Relaxed structures from a DFT study of interstitial Ni in GaAl7N8 (Cm)

They can include metastable forms and reference structures, such as a clean host or a free molecule. Learned potentials proposed many of the starting structures, and made any amorphous part.

A periodic cell (Al56Ga8N64Ni, charge -2), relaxed in r2SCAN:
129
Lattice="-10.0192 -6.2314 0.0014 10.0192 -6.2314 -0.0014 -0.0004 -6.2314 10.7936" pbc="T T T"
Al 0.017 -9.347 0.009
N -6.894 -6.246 0.005
N -1.969 -3.071 0.008
Ga 0.01 -0.025 0
Al -2.476 -10.902 0.902
N 0.619 -10.898 0.914
Al 2.512 -10.918 0.896
Al -7.533 -7.819 0.888
N -4.4 -7.781 0.943
Al -2.497 -7.813 0.905
Al 2.541 -7.798 0.916
N 5.63 -7.75 0.932
Al 7.521 -7.775 0.908
N -4.414 -4.703 0.932
Al -2.505 -4.677 0.874
N 5.656 -4.706 0.928
N 0.599 -1.599 0.897
N 0.686 -8.02 1.042
Al 2.622 -4.647 0.952
N 0.862 -4.286 1.243
Ni 0.768 -6.188 1.275
Al -4.951 -10.914 2.721
N -1.886 -10.9 2.703
Al 0.021 -10.902 2.696
N 3.106 -10.917 2.701
N -6.921 -7.799 2.697
Al -5.02 -7.803 2.701
N -1.909 -7.799 2.712
N 3.156 -7.802 2.729
Al 5.033 -7.789 2.707
N 8.131 -7.798 2.7
Al -5.014 -4.677 2.701
N -1.914 -4.667 2.7
Al 0.019 -1.58 2.683
Al -0.015 -7.831 2.75
N 3.212 -4.684 2.765
Al -0.014 -4.614 2.806
Al -2.456 -12.471 3.595
N 0.586 -12.466 3.596
Al 2.485 -12.475 3.588
Al -7.515 -9.366 3.59
N 0.626 -9.372 3.611
Al 2.52 -9.352 3.6
N 5.606 -9.355 3.601
N -4.397 -9.343 3.608
Al -2.506 -9.345 3.596
Al 7.503 -9.347 3.586
N -4.395 -6.239 3.558
Al -2.494 -6.233 3.59
Al 2.512 -6.235 3.583
N 5.677 -6.244 3.567
N 0.608 -6.234 3.679
N 0.612 -3.075 3.661
Ga -0.022 -15.574 5.439
N -1.899 -12.464 5.397
Al 0.012 -12.462 5.409
N 3.042 -12.466 5.394
Ga 4.995 -12.466 5.393
Ga -0.004 -9.353 5.425
N 3.106 -9.357 5.404
Al 5.008 -9.354 5.394
N 8.044 -9.357 5.394
N -6.916 -9.345 5.402
Al -5.018 -9.347 5.39
N -1.96 -9.34 5.392
N -1.912 -6.231 5.4
Al -0.003 -6.229 5.433
N 3.054 -6.236 5.4
Ga 4.998 -6.235 5.382
Al -2.506 -14.023 6.287
N 0.611 -14.001 6.31
Al 2.499 -14.028 6.309
Al -7.513 -10.902 6.302
N -4.411 -10.874 6.298
Al -2.518 -10.903 6.276
N 0.602 -10.93 6.329
Al 2.491 -10.907 6.317
N 5.624 -10.878 6.314
Al 7.513 -10.913 6.305
N -4.394 -7.824 6.312
Al -2.502 -7.787 6.305
Al 2.504 -7.796 6.3
N 5.623 -7.825 6.302
N 0.613 -7.749 6.324
N 0.613 -4.706 6.342
N -1.95 -10.906 8.046
Al 0.012 -17.138 8.113
N -1.906 -14.023 8.071
Al 0.003 -14.041 8.077
N 3.144 -14.04 8.087
N -6.914 -10.896 8.093
Al -5.022 -10.892 8.078
Al -0.007 -10.875 8.146
N 3.14 -10.903 8.091
Al 5.025 -10.908 8.097
N 8.13 -10.91 8.093
Al -4.993 -7.793 8.095
N -1.886 -7.787 8.091
Al 0.022 -7.766 8.101
N 3.125 -7.786 8.079
Al 5.003 -7.802 8.074
N 0.71 -12.523 8.748
N -4.478 -12.465 8.948
Al -2.597 -12.472 8.925
N -4.382 -9.35 8.945
N 0.664 -9.271 8.94
N 5.658 -9.346 8.939
Al -2.473 -15.575 8.988
N 0.597 -15.586 8.993
Al 2.504 -15.573 8.992
Al -7.478 -12.464 8.999
Al 2.537 -12.475 8.99
N 5.634 -12.465 8.982
Al 7.529 -12.468 8.987
Al -2.485 -9.354 8.993
Al 2.527 -9.341 8.979
N 0.641 -6.216 8.956
Ga -0.335 -11.91 10.314
N -2.203 -12.522 10.729
Al -0.018 -9.486 10.746
Ga -4.978 -15.579 10.783
N -1.895 -15.591 10.787
N 3.08 -15.593 10.782
Al -4.971 -12.479 10.792
N 3.178 -12.463 10.772
Al 5.053 -12.462 10.788
N 8.069 -12.454 10.786
Ga -4.995 -9.344 10.79
N 3.122 -9.34 10.761

A periodic cell (Al28Ga4N32Ni, charge -2, atomic moments summing to 1.1 μB), relaxed in r2SCAN:
65
Lattice="-5.0094 -6.2314 -5.3961 5.0094 -6.2314 5.3961 -5.0098 -6.2314 5.3975" pbc="T T T"
Al -5.024 -7.819 -2.729
N -4.461 -6.246 -1.882
Al -2.601 -6.237 -1.895
N -4.388 -9.309 -1.768
Al -2.492 -9.344 -1.787
Al -2.494 -3.135 -1.792
N -2.255 -6.246 -0.077
N -6.931 -12.474 0.031
Al 0.006 -9.359 0.02
N -6.948 -9.341 -0.001
Ga -5.02 -9.332 0.041
N -1.904 -9.342 0.015
Al -4.9 -6.242 -0.023
Al -0.019 -3.173 -0.021
N -1.945 -3.104 0.021
Al -5.029 -12.465 0.078
Al -7.547 -10.892 0.881
N -4.41 -10.918 0.947
Al -2.519 -10.909 0.89
N 0.587 -10.921 0.893
Al -2.498 -7.8 0.918
Al -2.529 -4.662 0.913
N 0.585 -1.596 0.887
N -4.39 -7.771 0.956
N 0.718 -8.1 1.091
N 0.77 -4.361 1.143
Ni 0.813 -6.245 1.342
Al -5.017 -14.05 2.689
N -6.925 -14.027 2.684
N -1.899 -14.043 2.674
N -6.948 -10.911 2.661
Al -5.027 -10.887 2.733
N -1.9 -10.9 2.678
Al -0.014 -10.906 2.671
Al -4.965 -7.787 2.729
N -1.91 -7.81 2.723
N -1.924 -4.657 2.722
Al -0.025 -7.851 2.773
Al -0.03 -4.633 2.796
N -4.336 -12.501 3.396
Al 2.457 -6.24 3.476
N -4.403 -15.567 3.618
Al -2.517 -15.555 3.612
Al -2.463 -12.477 3.588
Al -2.503 -9.372 3.609
N 0.62 -9.404 3.612
N -4.37 -9.331 3.589
N -4.348 -6.233 3.575
Al -2.466 -6.24 3.615
N 0.539 -6.241 3.712
Ga -5.347 -12.068 5.022
N -1.771 -12.475 5.328
N -1.93 -9.373 5.398
Ga -0.006 -9.37 5.42
Ga 4.965 -6.257 5.375
N 3.016 -6.23 5.356
Al -2.536 -7.828 6.284
N 0.598 -7.785 6.323
Al 2.485 -7.778 6.285
Al -2.453 -13.982 6.362
Al -2.415 -10.968 6.372
N 0.602 -10.931 6.359
Al 0.043 -10.907 8.142
N -1.81 -14.078 8.166
N -1.804 -10.864 8.179

A periodic cell (Al28Ga4N32Ni, charge +3, net moment 1 μB), relaxed in HSE06:
65
Lattice="-5.0094 -6.2314 -5.3961 5.0094 -6.2314 5.3961 -5.0098 -6.2314 5.3975" pbc="T T T"
Al -5.073 -7.723 -2.68
N -4.3 -9.347 -1.961
N -4.412 -6.229 -1.805
Al -2.526 -6.212 -1.799
Al -2.336 -9.328 -1.575
N -6.864 -12.344 -0.062
Al -0.07 -3.128 -0.073
N -1.947 -12.459 0.005
Al -4.964 -12.427 -0.018
N -6.936 -9.347 -0.038
Ga -5.006 -9.348 0.042
Al -4.963 -6.266 -0.017
Ga -0.017 -6.269 -0.016
N -1.954 -6.237 0.007
N -1.938 -3.115 -0.009
N -1.844 -9.346 0.141
Al -7.503 -10.867 0.907
N -4.369 -10.919 0.91
N 0.627 -10.895 0.945
N -4.372 -7.776 0.912
N 0.627 -7.807 0.944
Al -2.53 -4.67 0.886
N 0.654 -4.622 0.925
N 0.674 -1.645 0.946
Al -2.483 -10.915 0.97
Al -2.486 -7.777 0.972
N -6.943 -14.049 2.684
Al -4.996 -14.023 2.702
N -1.925 -14.035 2.669
N -6.914 -10.908 2.694
Al -5.018 -10.908 2.692
Al -0.007 -10.897 2.726
Al -5.022 -7.784 2.692
Al -0.008 -7.796 2.723
N -1.927 -4.658 2.671
Al -0.064 -4.742 2.704
N -1.909 -10.903 2.764
N -1.91 -7.787 2.765
N -4.452 -15.577 3.617
Al -2.534 -15.578 3.575
N -4.408 -12.466 3.562
Al -2.512 -12.492 3.566
N -4.444 -9.345 3.58
Al -2.564 -9.345 3.606
N 0.589 -9.346 3.591
Al 2.498 -9.343 3.584
N -4.416 -6.221 3.561
Al -2.514 -6.199 3.569
N 0.595 -6.232 3.59
Al 2.477 -6.241 3.594
N -1.853 -12.584 5.331
Ga -5.02 -18.659 5.381
Ga 0.01 -9.347 5.422
Al -4.956 -15.58 5.452
N -2.059 -9.347 5.52
Al -2.406 -11.137 6.194
Al -2.379 -7.561 6.217
Al -2.496 -14.058 6.301
N 0.571 -10.948 6.313
Al 2.478 -7.795 6.281
N 0.571 -7.745 6.312
Ni -3.253 -9.352 7.181
N -1.907 -14.007 8.09
Al 0.006 -10.89 8.092
N -1.961 -10.846 8.063

A periodic cell (Al28Ga4N32Ni, charge +2, net moment 2 μB), relaxed in HSE06:
65
Lattice="-5.0094 -6.2314 -5.3961 5.0094 -6.2314 5.3961 -5.0098 -6.2314 5.3975" pbc="T T T"
Al -4.9 -7.612 -2.591
N -4.459 -9.348 -1.887
Al -2.513 -9.348 -1.804
Al -2.492 -6.201 -1.793
Al -2.499 -3.117 -1.805
N -4.39 -6.129 -1.74
Al -5.05 -12.487 0.028
N -1.968 -12.457 0
Ga -0.033 -12.454 -0.002
N -6.996 -9.348 0.023
Ga -5.058 -9.348 0
N -1.943 -9.348 -0.008
Al -0.037 -9.348 0.02
N -1.967 -6.239 0
Ga -0.032 -6.243 -0.002
N -1.888 -3.117 0.035
Al -7.538 -10.912 0.92
N -4.42 -10.945 0.879
Al -2.526 -10.897 0.892
N 0.591 -10.882 0.925
N -4.42 -7.752 0.879
Al -2.525 -7.799 0.892
N 0.591 -7.815 0.926
Al -2.592 -4.734 0.876
N 0.547 -4.606 0.941
N 0.547 -1.628 0.94
Ni -0.848 -3.117 1.796
N -1.885 -14.053 2.693
N -6.968 -14.011 2.704
Al -5.058 -14.023 2.72
N -6.908 -10.897 2.707
Al -5.016 -10.925 2.651
N -1.907 -10.919 2.685
Al -0.013 -10.871 2.7
Al -5.017 -7.771 2.651
N -1.907 -7.778 2.686
Al -0.013 -7.825 2.7
N -1.884 -4.643 2.693
Al 0.108 -4.853 2.805
N -4.381 -9.348 3.468
Al -2.486 -9.349 3.545
N -4.473 -15.58 3.612
N -4.406 -12.465 3.558
Al -2.512 -12.456 3.596
N 0.615 -9.348 3.583
Al 2.517 -6.264 3.603
N -4.406 -6.232 3.559
Al -2.513 -6.241 3.596
Al -2.605 -15.579 3.675
N 0.618 -6.336 3.657
Al -4.887 -9.348 5.185
N -1.945 -12.461 5.397
Al -0.041 -12.441 5.423
N -2.013 -9.348 5.379
Ga -0.049 -9.348 5.398
N -1.945 -6.236 5.396
Al -2.528 -14.015 6.316
Al -2.523 -10.906 6.3
N 0.558 -10.923 6.341
Al -2.523 -7.791 6.3
N 0.558 -7.773 6.341
Al 2.418 -7.731 6.272
N -1.899 -14.03 8.103
N -1.959 -10.917 8.1
Al -0.049 -10.905 8.115

A periodic cell (Al28Ga4N32Ni, charge +1, net moment 1 μB), relaxed in HSE06:
65
Lattice="-5.0094 -6.2314 -5.3961 5.0094 -6.2314 5.3961 -5.0098 -6.2314 5.3975" pbc="T T T"
Al -4.972 -7.802 -2.671
Al -2.384 -3.182 -1.885
Al -7.515 -9.358 -1.787
N -4.372 -9.364 -1.828
Al -2.48 -9.346 -1.798
N -4.407 -6.233 -1.799
Al -2.507 -6.241 -1.804
N -1.929 -12.453 0.002
N -6.959 -9.354 0.005
Ga -5.012 -9.338 -0.004
N -1.891 -9.345 -0.001
Al -5 -6.244 0
N -1.952 -6.224 -0.006
N -1.926 -3.093 -0.008
Al -5.073 -12.384 0.067
Al -7.524 -10.907 0.897
N -4.382 -10.907 0.925
Al -2.489 -10.894 0.9
N 0.614 -10.884 0.908
N -4.391 -7.762 0.905
Al -2.511 -7.79 0.879
N 0.618 -7.814 0.88
Al -2.497 -4.668 0.901
N 0.595 -4.644 0.924
N 0.6 -1.588 0.929
Al -0.064 -7.81 2.589
N -6.906 -14.022 2.705
Al -5.006 -14.014 2.743
N -6.866 -10.959 2.67
Al -4.971 -10.919 2.701
N -1.899 -10.904 2.7
Al 0 -10.933 2.676
Al -4.98 -7.786 2.684
N -1.925 -7.798 2.683
N -1.896 -4.671 2.699
Al 0.001 -4.67 2.703
N -1.856 -14.026 2.769
N 0.644 -9.393 3.483
N -4.407 -15.584 3.597
N -4.37 -12.459 3.575
Al -2.479 -12.455 3.616
Al -2.526 -9.353 3.579
N -4.429 -9.349 3.598
N -4.384 -6.235 3.556
Al -2.493 -6.231 3.585
N 0.591 -6.237 3.589
Al 2.581 -6.19 3.557
Ni 1.229 -7.867 4.546
Al -4.997 -15.589 5.388
Ga -5.019 -12.453 5.385
N -1.897 -12.451 5.409
Al -5.003 -9.341 5.401
N -1.994 -9.349 5.394
Ga -4.991 -6.234 5.388
N -1.926 -6.235 5.398
Ga -0.108 -9.451 5.453
Al -2.495 -14.017 6.287
N 0.619 -10.953 6.323
Al -2.531 -10.917 6.305
Al -2.518 -7.785 6.316
Al 2.608 -7.759 6.414
N 0.63 -7.724 6.399
N -1.864 -14.017 8.068
N -1.875 -10.885 8.079
Al 0.025 -10.907 8.104

A periodic cell (Al28Ga4N32Ni), relaxed in HSE06:
65
Lattice="-5.0094 -6.2314 -5.3961 5.0094 -6.2314 5.3961 -5.0098 -6.2314 5.3975" pbc="T T T"
Al -4.98 -7.791 -2.691
Al -2.475 -9.352 -1.801
Al -7.513 -9.345 -1.803
N -4.37 -9.344 -1.838
N -4.403 -6.231 -1.803
Al -2.502 -6.228 -1.81
Al -2.432 -3.131 -1.835
N -6.93 -12.451 0.006
N -1.914 -12.451 0.001
N -6.962 -9.347 -0.003
Ga -5.013 -9.331 -0.011
N -1.889 -9.347 -0.003
Al -5.001 -6.264 -0.008
N -1.957 -6.227 -0.007
N -1.863 -3.124 0.006
Al -5.053 -12.362 0.054
Al -7.514 -10.898 0.912
N -4.372 -10.882 0.925
Al -2.48 -10.899 0.898
N 0.624 -10.89 0.895
N -4.381 -7.764 0.906
Al -2.501 -7.796 0.881
N 0.629 -7.802 0.857
Al -2.475 -4.664 0.902
N 0.603 -4.641 0.927
N 0.634 -1.591 0.925
Al -0.042 -7.783 2.578
N -6.901 -14.02 2.714
Al -5.001 -14.005 2.74
N -1.863 -14.025 2.727
N -6.869 -10.928 2.69
Al -4.977 -10.902 2.704
N -1.894 -10.91 2.697
Al 0.005 -10.927 2.665
Al -4.976 -7.792 2.688
N -1.917 -7.79 2.678
N -1.896 -4.665 2.702
Al 0.001 -4.656 2.7
N 0.664 -9.385 3.371
N -4.405 -15.584 3.599
Al -2.479 -12.464 3.598
N -4.371 -12.447 3.581
Al -2.497 -9.353 3.579
N -4.396 -9.344 3.597
N -4.364 -6.245 3.559
Al -2.474 -6.229 3.592
N 0.599 -6.189 3.566
Al 2.526 -6.233 3.59
Ni 0.909 -7.972 4.599
Al -4.995 -15.589 5.391
N -1.893 -12.458 5.398
Ga -5.02 -12.441 5.385
N -2.013 -9.381 5.415
Al -4.979 -9.345 5.397
Ga -4.986 -6.243 5.387
Ga -0.126 -9.527 5.511
Al -2.486 -14.015 6.297
Al -2.536 -10.944 6.326
Al -2.485 -7.78 6.316
Al 2.559 -7.778 6.335
N 0.634 -11.008 6.355
N 0.645 -7.635 6.438
N -1.853 -14.01 8.073
N -1.878 -10.908 8.097
Al 0.016 -10.923 8.13

A periodic cell (Al28Ga4N32Ni, charge -1, net moment 1 μB), relaxed in HSE06:
65
Lattice="-5.0094 -6.2314 -5.3961 5.0094 -6.2314 5.3961 -5.0098 -6.2314 5.3975" pbc="T T T"
Al -4.973 -7.78 -2.696
N -4.367 -9.341 -1.851
Al -2.47 -9.353 -1.815
Al -7.502 -9.343 -1.799
N -4.405 -6.221 -1.809
Al -2.504 -6.218 -1.814
Al -2.431 -3.121 -1.848
N -6.919 -12.453 0.001
Al -5.026 -12.356 0.01
N -1.889 -12.436 -0.022
N -6.954 -9.346 0.001
Ga -5.01 -9.32 -0.022
N -1.881 -9.342 -0.013
Al -5.005 -6.257 -0.018
N -1.95 -6.229 -0.02
N -1.847 -3.124 -0.005
Al -7.509 -10.899 0.912
N -4.372 -10.859 0.896
Al -2.481 -10.9 0.884
N 0.63 -10.89 0.901
N -4.379 -7.766 0.888
Al -2.499 -7.79 0.872
N 0.626 -7.782 0.855
Al -2.474 -4.667 0.894
N 0.574 -4.657 0.919
N 0.615 -1.582 0.918
Al -0.022 -7.771 2.597
N -6.925 -14.004 2.71
Al -5.004 -14.049 2.686
N -1.845 -14.03 2.725
N -6.86 -10.928 2.684
Al -4.971 -10.911 2.677
N -1.893 -10.911 2.682
Al 0.014 -10.897 2.683
Al -4.97 -7.783 2.673
N -1.911 -7.785 2.667
N -1.885 -4.663 2.705
Al 0.003 -4.655 2.691
N 0.716 -9.34 3.28
N -4.375 -15.586 3.639
N -4.376 -12.458 3.56
Al -2.487 -12.47 3.579
Al -2.49 -9.353 3.569
N -4.399 -9.345 3.566
Al 2.515 -6.25 3.593
N -4.356 -6.249 3.566
Al -2.473 -6.228 3.585
N 0.606 -6.196 3.564
Ni 0.798 -8.188 4.716
Al -4.982 -15.58 5.408
Ga -5.025 -12.451 5.355
N -1.903 -12.466 5.388
N -2.132 -9.4 5.397
Al -4.957 -9.348 5.378
Ga -4.976 -6.227 5.381
Ga -0.271 -9.498 5.968
Al -2.494 -14.017 6.297
Al -2.572 -10.963 6.32
Al -2.508 -7.785 6.304
Al 2.605 -7.757 6.315
N 0.678 -11.109 6.383
N 0.766 -7.456 6.439
N -1.843 -14 8.068
N -1.906 -10.931 8.1
Al 0.012 -10.91 8.132

A periodic cell (Al28Ga4N32Ni, charge -2), relaxed in HSE06:
65
Lattice="-5.0094 -6.2314 -5.3961 5.0094 -6.2314 5.3961 -5.0098 -6.2314 5.3975" pbc="T T T"
Al -5.016 -7.833 -2.731
Al -2.608 -6.261 -1.885
N -4.477 -6.248 -1.863
Al -2.51 -9.372 -1.796
Al -2.491 -3.136 -1.792
N -4.399 -9.294 -1.716
N -2.216 -6.302 -0.073
N -1.971 -12.463 0.021
N -6.965 -9.362 -0.006
N -1.914 -9.365 0.012
Al -0.005 -9.344 0.012
Al -4.934 -6.248 -0.013
N -1.975 -3.079 0.022
Ga -0.022 -0.032 0.002
Al -5.021 -12.468 0.076
Ga -5.03 -9.333 0.07
Al -7.55 -10.913 0.877
Al -2.525 -10.907 0.919
N 0.585 -10.903 0.892
Al -2.51 -7.82 0.912
Al -2.497 -4.685 0.881
N 0.579 -1.61 0.879
N -4.417 -10.919 0.953
N 0.674 -8.011 1.037
N -4.412 -7.762 0.966
Ni 0.768 -6.188 1.286
N 0.863 -4.299 1.262
N -6.937 -14.053 2.676
Al -5.024 -14.065 2.676
N -1.889 -14.052 2.698
N -6.967 -10.919 2.65
N -1.898 -10.902 2.699
Al -0.011 -10.908 2.672
Al -4.986 -7.77 2.73
N -1.889 -7.799 2.708
N -1.907 -4.671 2.71
Al -5.024 -10.88 2.759
Al -0.007 -7.838 2.756
Al -0.006 -4.611 2.831
N -4.318 -12.542 3.357
N -4.41 -15.586 3.608
Al -2.518 -15.573 3.597
Al -2.475 -12.485 3.599
Al -2.497 -9.351 3.594
N 0.625 -9.395 3.585
N -4.355 -9.286 3.562
N -4.353 -6.23 3.583
Al -2.468 -6.245 3.602
Al 2.501 -6.244 3.608
N 0.595 -6.241 3.7
Ga -5.36 -11.941 4.922
N -1.83 -12.473 5.385
Al -5.037 -9.508 5.365
N -1.898 -9.352 5.373
Ga 0.025 -9.369 5.399
N -1.917 -6.251 5.411
Al -2.475 -14.032 6.322
N 0.61 -10.942 6.346
Al -2.547 -7.838 6.277
N 0.594 -7.792 6.311
Al 2.483 -7.784 6.318
Al -2.384 -10.888 6.36
N -1.866 -14.033 8.138
Al 0.047 -10.92 8.134
N -1.812 -10.928 8.178

A periodic cell (Al28Ga4N32Ni, charge +4), relaxed in HSE06:
65
Lattice="-5.0094 -6.2314 -5.3961 5.0094 -6.2314 5.3961 -5.0098 -6.2314 5.3975" pbc="T T T"
Al -5.078 -7.729 -2.663
N -4.291 -9.347 -1.957
N -4.417 -6.232 -1.804
Al -2.545 -6.211 -1.806
Al -2.36 -9.346 -1.537
N -6.864 -12.335 -0.071
Al -0.08 -3.115 -0.086
N -1.944 -12.459 0.001
Al -4.965 -12.422 -0.018
N -6.939 -9.346 -0.037
Al -4.965 -6.271 -0.018
N -1.944 -6.234 0.001
N -1.939 -3.115 -0.015
Ga -5.017 -9.347 0.069
Al 0.055 -9.346 0.059
N -1.838 -9.346 0.16
Al -7.502 -10.869 0.906
N -4.369 -10.92 0.914
N -4.369 -7.773 0.914
Al -2.534 -4.665 0.883
Al -2.487 -10.917 0.982
N 0.628 -10.898 0.951
Al -2.487 -7.776 0.983
N 0.628 -7.795 0.951
N 0.711 -4.531 0.978
N 0.712 -1.699 0.978
N -6.991 -14.106 2.653
Al -4.993 -14.046 2.688
N -1.925 -14.038 2.664
N -6.915 -10.92 2.691
Al -5.023 -10.91 2.692
Al -0.014 -10.898 2.732
Al -5.023 -7.783 2.692
Al -0.014 -7.795 2.731
N -1.925 -4.655 2.664
Al -0.068 -4.733 2.733
N -1.914 -10.908 2.771
N -1.914 -7.785 2.771
N -4.454 -15.578 3.622
Al -2.532 -15.578 3.576
N -4.422 -12.477 3.558
Al -2.513 -12.499 3.562
N -4.448 -9.346 3.579
Al -2.569 -9.346 3.597
N 0.591 -9.346 3.583
Al 2.497 -9.347 3.577
Al 2.465 -6.25 3.59
N -4.421 -6.216 3.558
Al -2.512 -6.193 3.562
N 0.593 -6.23 3.592
N -1.855 -12.589 5.325
Ga -5.033 -18.615 5.359
Ga -5.033 -12.54 5.36
Ga 0.025 -9.346 5.41
N -2.046 -9.347 5.514
Al -2.364 -11.127 6.174
Al -2.366 -7.566 6.174
Al -2.492 -14.056 6.302
N 0.566 -10.949 6.308
Al 2.476 -7.797 6.28
N 0.567 -7.743 6.308
Ni -3.223 -9.347 7.193
N -1.982 -10.818 8.049
N -1.906 -14.004 8.087
Al 0.017 -10.878 8.085

A periodic cell (Al28Ga4N32Ni, charge +4), relaxed in DD-RSH-CAM:
65
Lattice="-5.0094 -6.2314 -5.3961 5.0094 -6.2314 5.3961 -5.0098 -6.2314 5.3975" pbc="T T T"
Al -5.076 -7.728 -2.662
N -4.279 -9.346 -1.972
N -4.419 -6.231 -1.803
Al -2.549 -6.211 -1.806
Al -2.355 -9.346 -1.538
N -6.865 -12.338 -0.069
Al -0.078 -3.115 -0.085
N -1.947 -12.458 0.001
Al -4.964 -12.422 -0.016
N -6.943 -9.346 -0.035
Al -4.964 -6.271 -0.016
N -1.947 -6.235 0.001
N -1.936 -3.115 -0.014
Ga -5.016 -9.347 0.068
Al 0.054 -9.347 0.061
N -1.841 -9.346 0.156
Al -7.504 -10.869 0.906
N -4.371 -10.922 0.915
N -4.371 -7.771 0.915
Al -2.533 -4.665 0.885
Al -2.49 -10.917 0.982
N 0.627 -10.895 0.952
Al -2.49 -7.776 0.982
N 0.627 -7.798 0.951
N 0.722 -4.518 0.986
N 0.722 -1.712 0.986
N -6.997 -14.114 2.647
Al -4.992 -14.047 2.687
N -1.922 -14.037 2.666
N -6.916 -10.922 2.691
Al -5.024 -10.912 2.691
Al -0.014 -10.896 2.731
Al -5.024 -7.781 2.691
Al -0.014 -7.797 2.731
N -1.921 -4.656 2.665
Al -0.066 -4.733 2.734
N -1.915 -10.907 2.77
N -1.915 -7.785 2.77
N -4.454 -15.578 3.622
Al -2.531 -15.578 3.577
N -4.42 -12.478 3.555
Al -2.512 -12.499 3.562
N -4.451 -9.346 3.579
Al -2.572 -9.347 3.598
N 0.592 -9.346 3.581
Al 2.496 -9.347 3.577
N -4.419 -6.215 3.555
Al -2.512 -6.194 3.562
N 0.59 -6.231 3.593
Al 2.461 -6.25 3.59
N -1.856 -12.586 5.327
Ga -5.033 -18.615 5.358
Ga -5.033 -12.541 5.358
Ga 0.027 -9.346 5.411
N -2.052 -9.347 5.524
Al -2.361 -11.126 6.173
Al -2.362 -7.567 6.174
Al -2.495 -14.056 6.302
N 0.568 -10.951 6.309
Al 2.477 -7.796 6.281
N 0.568 -7.742 6.309
Ni -3.225 -9.347 7.192
N -1.987 -10.81 8.043
N -1.908 -14.003 8.087
Al 0.018 -10.878 8.084

A periodic cell (Al28Ga4N32Ni, charge +3, net moment 1 μB), relaxed in DD-RSH-CAM:
65
Lattice="-5.0094 -6.2314 -5.3961 5.0094 -6.2314 5.3961 -5.0098 -6.2314 5.3975" pbc="T T T"
Al -5.072 -7.736 -2.659
N -4.353 -9.346 -1.855
N -4.413 -6.227 -1.802
Al -2.524 -6.219 -1.799
Al -2.489 -3.115 -1.834
Al -2.371 -9.347 -1.565
N -6.864 -12.348 -0.059
Al -0.077 -3.116 -0.077
N -1.954 -12.462 0.004
Al -4.964 -12.415 -0.017
N -6.954 -9.347 -0.026
Ga -5.009 -9.346 0.018
Al -4.967 -6.277 -0.016
N -1.956 -6.231 0.004
N -1.956 -3.116 -0.013
N -1.846 -9.346 0.139
Al -7.506 -10.863 0.904
N -4.374 -10.923 0.921
N 0.628 -10.891 0.936
N -4.375 -7.77 0.922
N 0.627 -7.803 0.937
Al -2.514 -4.68 0.896
N 0.649 -4.614 0.923
N 0.652 -1.618 0.923
Al -2.491 -10.919 0.958
Al -2.492 -7.773 0.958
N -6.954 -14.057 2.687
Al -5.013 -14.028 2.715
N -1.929 -14.035 2.675
N -6.912 -10.914 2.694
Al -5.013 -10.915 2.687
N -1.903 -10.912 2.744
Al -0.005 -10.911 2.705
Al -5.013 -7.778 2.688
N -1.903 -7.78 2.743
Al -0.005 -7.784 2.705
N -1.929 -4.659 2.675
Al -0.063 -4.725 2.737
Al -2.546 -9.346 3.546
N -4.451 -15.579 3.614
Al -2.537 -15.578 3.588
N -4.408 -12.468 3.559
Al -2.514 -12.487 3.569
N -4.435 -9.347 3.583
N 0.596 -9.347 3.557
N -4.408 -6.224 3.558
Al -2.514 -6.205 3.569
N 0.597 -6.235 3.592
Al 2.486 -6.243 3.596
N -1.857 -12.575 5.337
Ga -5.015 -18.668 5.384
Al -4.958 -15.578 5.449
Ga -5.017 -12.486 5.386
Ga 0.168 -9.346 5.392
N -2.081 -9.345 5.458
Al -2.391 -11.143 6.234
Al -2.38 -7.55 6.236
Al -2.497 -14.062 6.3
N 0.559 -10.947 6.315
Al 2.498 -7.782 6.292
N 0.56 -7.745 6.314
Ni -3.306 -9.345 7.204
N -1.903 -14.011 8.089
N -1.947 -10.866 8.082
Al -0.006 -10.896 8.11

A periodic cell (Al28Ga4N32Ni, charge +2, net moment 2 μB), relaxed in DD-RSH-CAM:
65
Lattice="-5.0094 -6.2314 -5.3961 5.0094 -6.2314 5.3961 -5.0098 -6.2314 5.3975" pbc="T T T"
Al -4.894 -7.611 -2.59
N -4.455 -9.348 -1.889
Al -2.512 -9.348 -1.805
Al -2.491 -6.198 -1.791
Al -2.5 -3.117 -1.807
N -4.39 -6.13 -1.739
Al -5.052 -12.487 0.029
N -1.971 -12.457 0.001
Ga -0.032 -12.458 0
N -7.001 -9.348 0.02
Ga -5.059 -9.348 -0.003
N -1.945 -9.348 -0.007
Al -0.038 -9.348 0.021
N -1.971 -6.239 0.001
Ga -0.032 -6.239 0
N -1.888 -3.117 0.031
Al -7.541 -10.91 0.919
N -4.422 -10.946 0.878
Al -2.528 -10.899 0.893
N 0.588 -10.882 0.926
N -4.422 -7.75 0.879
Al -2.528 -7.798 0.893
N 0.588 -7.815 0.926
Al -2.594 -4.736 0.876
N 0.549 -4.604 0.942
N 0.549 -1.63 0.943
Ni -0.843 -3.117 1.797
Al -5.016 -10.925 2.649
Al -5.015 -7.771 2.649
N -6.967 -14.008 2.706
Al -5.056 -14.021 2.719
N -1.883 -14.049 2.695
N -6.907 -10.898 2.705
N -1.905 -10.917 2.685
Al -0.011 -10.87 2.7
N -1.905 -7.779 2.685
Al -0.011 -7.826 2.7
N -1.883 -4.647 2.695
Al 0.115 -4.854 2.807
N -4.381 -9.348 3.468
Al -2.486 -9.348 3.544
N -4.474 -15.58 3.613
N -4.407 -12.463 3.557
Al -2.514 -12.455 3.596
N 0.615 -9.348 3.579
Al 2.519 -6.267 3.605
N -4.407 -6.234 3.557
Al -2.514 -6.242 3.596
Al -2.608 -15.58 3.674
N 0.619 -6.335 3.657
Al -4.879 -9.348 5.183
N -1.947 -12.46 5.399
Al -0.042 -12.44 5.425
N -2.013 -9.348 5.376
Ga -0.047 -9.348 5.397
N -1.947 -6.236 5.399
Al -2.531 -14.018 6.315
Al -2.525 -10.902 6.302
N 0.558 -10.926 6.341
Al -2.524 -7.794 6.302
N 0.558 -7.771 6.341
Al 2.415 -7.729 6.272
N -1.897 -14.03 8.101
N -1.957 -10.92 8.102
Al -0.047 -10.907 8.115
